Relaxed crystal structures

BaZn2V2O8 (P-3), relaxed in r2SCAN:
{"group": "P-3", "cell": {"a": 5.551, "c": 8.149}, "sites": [["Ba", "1a", 0, 0, 0], ["Zn", "2d", "1/3", "2/3", 0.2916], ["V", "2d", "1/3", "2/3", 0.7283], ["O", "2d", "1/3", "2/3", 0.524], ["O", "6g", 0.0187, 0.4063, 0.8026]]}

BaRe2O8 (I4/m), relaxed in r2SCAN:
{"group": "I4/m", "cell": {"a": 6.989, "c": 10.47}, "sites": [["Ba", "2a", 0, 0, 0], ["Re", "4d", 0, 0.5, 0.25], ["O", "16i", 0.3107, 0.0692, 0.1546]]}

BaRe2O8 (I-4), relaxed in r2SCAN:
{"group": "I-4", "cell": {"a": 5.771, "c": 12.18}, "sites": [["Ba", "2a", 0, 0, 0], ["Re", "2b", 0, 0, 0.5], ["Re", "2d", 0, 0.5, 0.75], ["O", "8g", 0.2861, -0.1182, 0.1678], ["O", "8g", 0.292, 0.3628, 0.0791]]}

BaRe2O8 (R3), relaxed in r2SCAN:
{"group": "R3", "cell": {"a": 7.166, "c": 18.488}, "sites": [["Ba", "3a", 0, 0, 0], ["Re", "3a", 0, 0, 0.239], ["Re", "3a", 0, 0, 0.6783], ["O", "3a", 0, 0, 0.1459], ["O", "3a", 0, 0, 0.5858], ["O", "9b", 0.0736, 0.5735, 0.3763], ["O", "9b", 0.175, 0.4059, 0.9368]]}

BaRe2O8 (C2/m), relaxed in r2SCAN:
{"group": "C2/m", "cell": {"a": 10.747, "b": 7.603, "c": 4.919, "beta": 106.29}, "sites": [["Ba", "2a", 0, 0, 0], ["Re", "4i", 0.6966, 0, 0.4028], ["O", "4i", 0.8542, 0, 0.3727], ["O", "4i", 0.7101, 0, 0.7602], ["O", "8j", 0.6142, 0.1868, 0.2531]]}

CaRe2O8 (C2/m), relaxed in r2SCAN:
{"group": "C2/m", "cell": {"a": 10.725, "b": 6.187, "c": 6.167, "beta": 90.5}, "sites": [["Ca", "2a", 0, 0, 0], ["Re", "4i", 0.6662, 0, 0.299], ["O", "4i", 0.8155, 0, 0.1946], ["O", "4i", 0.6744, 0, 0.5759], ["O", "8j", 0.5867, 0.2284, 0.2129]]}

BaRe2O8 (R-3), relaxed in r2SCAN:
{"group": "R-3", "cell": {"a": 7.168, "c": 17.794}, "sites": [["Ba", "3a", 0, 0, 0], ["Re", "6c", 0, 0, 0.2513], ["O", "6c", 0, 0, 0.1543], ["O", "18f", 0.4141, 0.2684, 0.0498]]}

BaRe2O8 (I-4m2), relaxed in r2SCAN:
{"group": "I-4m2", "cell": {"a": 7.985, "c": 7.177}, "sites": [["Ba", "2a", 0, 0, 0], ["Re", "2b", 0, 0, 0.5], ["Re", "2d", 0, 0.5, 0.75], ["O", "8i", 0.3223, 0, 0.1132], ["O", "8i", 0.1723, 0, 0.6462]]}
